Relaxed structures: Pm-3m HoRh(110) on Fd-3m Mg2GeO4(110)

3 cells of HoRh(110) on 1 of Mg2GeO4(110), with [1-11] along [1-10]; the film is strained by −0.5% and −0.5% in the plane and +0.7% along its normal. The learned potential PET-MAD placed the film on the substrate, for up to three pairs of terminations. DFT then relaxed up to 6 Å on each side of the interface, with the rest of the substrate held and the rest of the film rigid, and the same atoms of each slab alone.

The strained slab of Pm-3m HoRh(110) alone (15 Ho and 15 Rh atoms), relaxed in r2SCAN+rVV10:
30
Lattice="5.813 0 0 0 8.2208 0 0 0 23.04" pbc="T T F"
Ho 1.054 0.767 6.671
Ho 2.992 3.507 6.671
Ho 4.929 6.247 6.671
Rh 3.962 0.765 6.946
Rh 0.087 3.505 6.946
Rh 2.024 6.245 6.946
Rh 2.022 2.136 9.082
Ho 4.929 2.136 9.129
Ho 1.054 4.876 9.129
Rh 3.96 4.876 9.082
Rh 0.085 7.616 9.082
Ho 2.991 7.617 9.129
Ho 1.054 0.766 11.518
Rh 3.96 0.766 11.518
Rh 0.085 3.506 11.518
Ho 2.991 3.506 11.518
Rh 2.022 6.246 11.518
Ho 4.929 6.246 11.518
Ho 4.931 2.138 13.946
Ho 1.055 4.878 13.946
Ho 2.993 7.618 13.946
Rh 2.024 2.135 14.031
Rh 3.962 4.875 14.031
Rh 0.086 7.615 14.031
Rh 3.965 0.764 16.18
Rh 0.089 3.504 16.18
Rh 2.027 6.245 16.18
Ho 1.054 0.769 16.456
Ho 2.992 3.51 16.456
Ho 4.93 6.25 16.456

The interface (14 Ge, 15 Ho, 28 Mg, 56 O and 15 Rh atoms), relaxed in r2SCAN+rVV10:
128
Lattice="5.813 0 0 0 8.2208 0 0 0 46.08" pbc="T T F"
O 5.524 0.49 7.011
Mg 3.732 8.115 7.084
O 2.497 1.212 7.344
Ge 0.138 8.104 8.546
O 1.515 7.002 8.611
O 4.389 6.987 8.594
Ge 2.799 2.208 8.685
O 4.234 3.234 8.68
O 1.434 3.309 8.736
Mg 4.329 5.1 9.022
Mg 1.44 5.15 9.079
O 0.042 0.932 10.019
Mg 5.754 2.958 9.968
O 2.915 1.078 10.138
Mg 2.935 7.283 10.058
O 5.776 5.124 10.281
O 2.908 5.2 10.311
Mg 1.46 1.031 11.578
Mg 4.362 1.029 11.583
O 1.438 3.066 11.611
O 4.372 3.061 11.604
O 1.457 7.21 11.604
O 4.354 7.224 11.607
Ge 2.903 4.057 11.672
Ge 5.807 6.214 11.675
O 0 1.03 13.069
O 2.907 1.026 13.069
Mg 0 3.083 13.072
O 0 5.136 13.075
O 2.907 5.14 13.075
Mg 2.907 7.193 13.072
Ge 0 0 14.525
Ge 2.907 2.055 14.525
O 1.45 3.085 14.525
O 4.362 3.085 14.525
Mg 1.453 5.138 14.525
Mg 4.36 5.138 14.525
O 1.456 7.191 14.525
O 4.357 7.191 14.525
O 0 1.03 15.981
O 2.907 1.026 15.981
Mg 0 3.083 15.979
O 0 5.136 15.976
O 2.907 5.14 15.976
Mg 2.907 7.193 15.979
Mg 1.453 1.028 17.432
Mg 4.36 1.028 17.432
O 1.45 3.081 17.432
O 4.362 3.081 17.432
Ge 2.907 4.11 17.432
Ge 0 6.166 17.432
O 1.456 7.195 17.432
O 4.357 7.195 17.432
O 0 1.03 18.882
O 2.907 1.026 18.882
Mg 0 3.083 18.885
O 0 5.136 18.888
O 2.907 5.14 18.888
Mg 2.907 7.193 18.885
Ge 0 0 20.338
Ge 2.907 2.055 20.338
O 1.45 3.085 20.338
O 4.362 3.085 20.338
Mg 1.453 5.138 20.338
Mg 4.36 5.138 20.338
O 1.456 7.191 20.338
O 4.357 7.191 20.338
O 0 1.03 21.794
O 2.907 1.026 21.794
Mg 0 3.083 21.791
O 0 5.136 21.789
O 2.907 5.14 21.789
Mg 2.907 7.193 21.791
Mg 1.45 1.04 23.241
Mg 4.372 1.023 23.244
O 1.439 3.083 23.242
Ge 2.891 4.105 23.244
Ge 0.005 6.151 23.25
O 1.441 7.201 23.227
O 4.37 7.187 23.23
O 4.359 3.086 23.291
Mg 2.89 7.147 24.643
O 2.921 1.011 24.65
O 2.901 5.125 24.701
O 0.027 5.16 24.73
O 0.004 1.043 24.768
Mg 5.802 3.099 24.81
Ge 2.879 2.158 26.002
O 1.466 3.134 26.08
Mg 4.366 5.182 26.061
O 1.516 7.142 26.108
O 4.367 7.177 26.065
Ge 0.047 8.131 26.135
O 4.31 3.187 26.293
Mg 1.494 5.075 26.376
O 2.891 1.279 27.524
Mg 3.009 7.547 27.49
O 0.046 0.274 27.87
Ho 4.102 3.427 28.714
Ho 1.461 1.353 29.246
Rh 2.937 5.807 29.241
Ho 5.699 6.516 29.238
Rh 0.936 3.954 29.302
Rh 4.402 0.899 29.642
Rh 4.617 5.008 31.628
Ho 3.481 7.681 31.614
Rh 2.617 2.269 31.687
Ho 5.461 2.322 31.715
Ho 1.711 4.956 31.664
Rh 0.618 7.787 31.673
Ho 1.635 0.895 34.049
Rh 4.542 0.895 34.049
Rh 0.666 3.636 34.049
Ho 3.573 3.636 34.049
Rh 2.604 6.376 34.049
Ho 5.511 6.376 34.049
Ho 5.513 2.267 36.476
Ho 1.637 5.008 36.476
Ho 3.575 7.748 36.476
Rh 2.606 2.265 36.561
Rh 4.543 5.005 36.561
Rh 0.668 7.745 36.561
Rh 4.546 0.894 38.711
Rh 0.671 3.634 38.711
Rh 2.609 6.374 38.711
Ho 1.636 0.899 38.987
Ho 3.574 3.639 38.987
Ho 5.511 6.38 38.987
